Relaxed structures: P63/mmc CuAlO2(10-10) on I-4 Hg2GeSe4(001)

2 cells of CuAlO2(10-10) on 2 of Hg2GeSe4(001), with [1-210] along [010]; the film is strained by +1.4% and +1.1% in the plane and −0.6% along its normal. The learned potential PET-MAD placed the film on the substrate, for up to three pairs of terminations. DFT then relaxed up to 6 Å on each side of the interface, with the rest of the substrate held and the rest of the film rigid, and the same atoms of each slab alone.

The interface (32 Al, 32 Cu, 8 Ge, 16 Hg, 64 O and 32 Se atoms), relaxed in r2SCAN+rVV10:
184
Lattice="0 5.7278 0 -11.4556 0 0 0 0 56" pbc="T T F"
Hg -2.869 0 7.252
Se -10.265 1.366 7.377
Se -6.923 4.375 7.373
Se -4.727 1.613 7.502
Se -1.006 4.122 7.505
Hg -8.589 2.868 8.735
Ge -11.277 0.021 8.941
Ge -5.908 5.713 8.939
Hg -2.868 2.866 9.243
Se -1.426 1.017 10.459
Se -7.272 1.161 10.461
Se -9.914 4.573 10.459
Se -4.305 4.714 10.457
Hg -5.728 2.864 11.793
Hg 0 2.864 11.793
Se -9.679 1.368 13.132
Se -3.952 1.368 13.132
Se -7.504 4.359 13.132
Se -1.776 4.359 13.132
Hg -5.728 0 14.626
Hg 0 0 14.626
Ge -8.592 2.864 14.626
Ge -2.864 2.864 14.626
Se -7.096 1.776 16.119
Se -1.368 1.776 16.119
Se -10.087 3.952 16.119
Se -4.359 3.952 16.119
Hg -8.592 0 17.459
Hg -2.864 0 17.459
Se -10.368 1.496 18.798
Se -4.64 1.496 18.798
Se -6.815 4.232 18.798
Se -1.088 4.232 18.798
Ge -5.728 0 20.292
Ge 0 0 20.292
Hg -8.592 2.864 20.292
Hg -2.864 2.864 20.292
Se -7.223 1.088 21.785
Se -1.496 1.088 21.785
Se -9.96 4.64 21.785
Se -4.232 4.64 21.785
Hg -5.648 2.793 23.114
Hg -0.077 2.932 23.116
Se -9.775 1.297 24.337
Se -7.418 4.421 24.327
Se -3.883 1.42 24.544
Se -1.844 4.307 24.547
Ge -8.593 2.86 25.649
Hg -0.269 0.203 25.938
Hg -5.477 5.528 25.923
Ge -2.87 2.866 26.199
Se -7.034 1.879 27.168
Se -10.154 3.835 27.171
Se -1.474 1.702 27.682
Se -4.27 4.035 27.672
Hg -8.596 5.722 27.681
O -10.497 1.378 30.081
Cu -8.638 1.387 30.095
O -6.766 1.378 30.121
O -10.503 4.257 30.12
Cu -8.631 4.252 30.085
O -6.769 4.258 30.079
Al -11.307 2.814 30.861
Al -5.964 2.823 30.863
Al -11.302 5.685 30.884
Al -5.967 5.677 30.886
O -4.8 1.385 31.575
O -1.002 1.384 31.57
O -4.812 4.249 31.573
O -1.016 4.249 31.573
Cu -2.903 1.384 31.666
Cu -2.912 4.249 31.666
O -10.518 2.816 32.536
Cu -8.636 2.818 32.548
O -6.753 2.82 32.537
O -10.517 5.683 32.549
O -6.754 5.68 32.549
Cu -8.636 5.68 32.558
Al -5.745 1.387 33.291
Al -0.067 1.387 33.294
Al -5.748 4.248 33.295
Al -0.071 4.247 33.29
O -4.782 2.817 34.096
Cu -2.908 2.817 34.088
O -1.034 2.817 34.095
O -4.782 5.68 34.096
Cu -2.908 5.681 34.09
O -1.034 5.682 34.095
O -10.532 1.385 34.927
Cu -8.636 1.386 34.927
O -6.74 1.387 34.925
O -10.533 4.247 34.925
Cu -8.637 4.248 34.928
O -6.741 4.249 34.927
Al -5.773 2.817 35.735
Al -0.045 2.817 35.736
Al -5.773 5.681 35.735
Al -0.045 5.681 35.736
O -4.794 1.377 36.549
O -1.022 1.395 36.549
O -4.794 4.241 36.549
O -1.022 4.259 36.549
Cu -2.908 1.385 36.551
Cu -2.908 4.249 36.551
O -10.522 2.809 37.363
Cu -8.636 2.817 37.361
O -6.751 2.827 37.362
O -10.522 5.673 37.363
Cu -8.636 5.681 37.361
O -6.751 5.691 37.362
Al -5.773 1.385 38.175
Al -0.045 1.385 38.176
Al -5.773 4.249 38.175
Al -0.045 4.249 38.176
O -4.794 2.809 38.989
Cu -2.908 2.817 38.991
O -1.022 2.827 38.989
O -4.794 5.673 38.989
Cu -2.908 5.681 38.991
O -1.022 5.691 38.989
O -10.522 1.377 39.803
Cu -8.636 1.385 39.801
O -6.751 1.395 39.802
O -10.522 4.241 39.803
Cu -8.636 4.249 39.801
O -6.751 4.259 39.802
Al -5.773 2.817 40.615
Al -0.045 2.817 40.616
Al -5.773 5.681 40.615
Al -0.045 5.681 40.616
O -4.794 1.377 41.429
Cu -2.908 1.385 41.431
O -1.022 1.395 41.429
O -4.794 4.241 41.429
Cu -2.908 4.249 41.431
O -1.022 4.259 41.429
O -10.522 2.809 42.243
Cu -8.636 2.817 42.241
O -6.751 2.827 42.242
O -10.522 5.673 42.243
Cu -8.636 5.681 42.241
O -6.751 5.691 42.242
Al -5.773 1.385 43.055
Al -0.045 1.385 43.056
Al -5.773 4.249 43.055
Al -0.045 4.249 43.056
O -4.806 2.816 43.866
Cu -2.908 2.816 43.87
O -1.011 2.818 43.866
O -4.806 5.68 43.866
Cu -2.908 5.68 43.87
O -1.011 5.682 43.866
O -10.507 1.384 44.697
Cu -8.635 1.383 44.707
O -6.763 1.386 44.697
O -10.507 4.248 44.697
Cu -8.635 4.247 44.707
O -6.763 4.25 44.697
Al -5.796 2.817 45.502
Al -0.02 2.817 45.502
Al -5.796 5.681 45.502
Al -0.02 5.681 45.502
O -4.789 1.385 46.249
O -1.025 1.385 46.25
O -4.789 4.248 46.249
O -1.025 4.249 46.25
Cu -2.907 1.383 46.253
Cu -2.907 4.247 46.253
Cu -8.635 2.813 47.123
Cu -8.635 5.677 47.123
O -10.537 2.815 47.234
O -6.732 2.818 47.234
O -10.537 5.679 47.234
O -6.732 5.682 47.234
Al -5.547 1.385 47.931
Al -0.267 1.387 47.933
Al -5.547 4.249 47.931
Al -0.267 4.25 47.933
O -4.776 2.817 48.728
Cu -2.908 2.816 48.741
O -1.041 2.818 48.728
O -4.776 5.681 48.728
Cu -2.908 5.68 48.741
O -1.041 5.682 48.728

The strained slab of P63/mmc CuAlO2(10-10) alone (32 Al, 32 Cu and 64 O atoms), relaxed in r2SCAN+rVV10:
128
Lattice="0 5.7278 0 -11.4556 0 0 0 0 32" pbc="T T F"
O -10.505 1.386 6.677
Cu -8.637 1.385 6.688
O -6.769 1.386 6.676
O -10.505 4.249 6.677
Cu -8.637 4.249 6.688
O -6.769 4.249 6.676
Al -11.273 2.817 7.476
Al -6.001 2.817 7.476
Al -11.273 5.681 7.476
Al -6.001 5.681 7.475
O -4.812 1.385 8.171
O -1.007 1.385 8.171
O -4.811 4.249 8.171
O -1.007 4.25 8.171
Cu -2.909 1.384 8.296
Cu -2.909 4.248 8.296
Cu -8.637 2.817 9.149
O -6.755 2.817 9.149
O -10.52 5.681 9.15
Cu -8.637 5.681 9.149
O -6.755 5.681 9.149
O -10.52 2.817 9.15
Al -5.746 1.385 9.895
Al -0.073 1.385 9.896
Al -5.746 4.249 9.895
Al -0.073 4.249 9.895
O -4.782 2.817 10.699
Cu -2.91 2.817 10.7
O -1.039 2.818 10.7
O -4.781 5.681 10.699
Cu -2.91 5.681 10.7
O -1.039 5.681 10.699
O -10.536 1.385 11.53
Cu -8.638 1.385 11.526
O -6.739 1.386 11.529
O -10.536 4.248 11.53
Cu -8.638 4.249 11.526
O -6.74 4.25 11.529
Al -5.774 2.817 12.34
Al -0.046 2.817 12.341
Al -5.774 5.681 12.34
Al -0.046 5.681 12.341
O -4.795 1.377 13.155
Cu -2.91 1.385 13.156
O -1.024 1.395 13.155
O -4.795 4.241 13.155
Cu -2.91 4.249 13.156
O -1.024 4.259 13.155
O -10.524 2.809 13.968
Cu -8.638 2.817 13.967
O -6.753 2.827 13.967
O -10.524 5.673 13.968
Cu -8.638 5.681 13.967
O -6.753 5.691 13.967
Al -5.774 1.385 14.78
Al -0.046 1.385 14.781
Al -5.774 4.249 14.78
Al -0.046 4.249 14.781
O -4.795 2.809 15.595
Cu -2.91 2.817 15.596
O -1.024 2.827 15.595
O -4.795 5.673 15.595
Cu -2.91 5.681 15.596
O -1.024 5.691 15.595
O -10.524 1.377 16.408
Cu -8.638 1.385 16.407
O -6.753 1.395 16.407
O -10.524 4.241 16.408
Cu -8.638 4.249 16.407
O -6.753 4.259 16.407
Al -5.774 2.817 17.22
Al -0.046 2.817 17.221
Al -5.774 5.681 17.22
Al -0.046 5.681 17.221
O -4.795 1.377 18.035
Cu -2.91 1.385 18.036
O -1.024 1.395 18.035
O -4.795 4.241 18.035
Cu -2.91 4.249 18.036
O -1.024 4.259 18.035
O -10.524 2.809 18.848
Cu -8.638 2.817 18.847
O -6.753 2.827 18.847
O -10.524 5.673 18.848
Cu -8.638 5.681 18.847
O -6.753 5.691 18.847
Al -5.774 1.385 19.66
Al -0.046 1.385 19.661
Al -5.774 4.249 19.66
Al -0.046 4.249 19.661
O -4.807 2.816 20.471
Cu -2.91 2.816 20.476
O -1.013 2.818 20.472
O -4.807 5.68 20.471
Cu -2.91 5.68 20.476
O -1.013 5.682 20.472
O -10.509 1.384 21.303
Cu -8.637 1.383 21.312
O -6.765 1.386 21.303
O -10.509 4.248 21.303
Cu -8.637 4.247 21.312
O -6.765 4.25 21.303
Al -5.798 2.817 22.107
Al -0.022 2.817 22.108
Al -5.798 5.681 22.107
Al -0.022 5.681 22.108
O -4.791 1.385 22.854
Cu -2.909 1.383 22.858
O -1.027 1.385 22.855
O -4.791 4.248 22.854
Cu -2.909 4.247 22.858
O -1.027 4.249 22.855
Cu -8.637 2.813 23.728
Cu -8.637 5.677 23.728
O -10.539 2.815 23.84
O -6.734 2.818 23.839
O -10.539 5.679 23.84
O -6.734 5.682 23.839
Al -5.549 1.385 24.537
Al -0.269 1.387 24.538
Al -5.549 4.249 24.537
Al -0.269 4.25 24.538
O -4.777 2.817 25.333
Cu -2.91 2.816 25.346
O -1.043 2.818 25.334
O -4.777 5.681 25.333
Cu -2.91 5.68 25.346
O -1.043 5.682 25.334
